Relaxed crystal structures

CaRhBi (Pnma), relaxed in PBEsol:
{"group": "Pnma", "cell": {"a": 7.296, "b": 4.674, "c": 7.926}, "sites": [["Ca", "4c", 0.0151, 0.25, 0.1978], ["Rh", "4c", 0.3003, 0.25, 0.9112], ["Bi", "4c", 0.1849, 0.25, 0.5858]]}

CaPdPb (Pnma), no spin, relaxed in r2SCAN+rVV10:
{"group": "Pnma", "cell": {"a": 7.302, "b": 4.704, "c": 8.172}, "sites": [["Ca", "4c", 0.018, 0.25, 0.1948], ["Pd", "4c", 0.2844, 0.25, 0.9008], ["Pb", "4c", 0.1773, 0.25, 0.5772]]}

LiNdBi (Pnma), relaxed in r2SCAN+rVV10:
{"group": "Pnma", "cell": {"a": 7.777, "b": 4.639, "c": 8.478}, "sites": [["Li", "4c", 0.1699, 0.25, 0.0749], ["Nd", "4c", 0.0072, 0.25, 0.6948], ["Bi", "4c", 0.2817, 0.25, 0.4019]]}

LiCdBi (Pnma), no spin, relaxed in r2SCAN+rVV10:
{"group": "Pnma", "cell": {"a": 7.583, "b": 4.607, "c": 8.646}, "sites": [["Li", "4c", 0.0584, 0.25, 0.1837], ["Cd", "4c", 0.1264, 0.25, 0.5538], ["Bi", "4c", 0.2289, 0.25, 0.881]]}
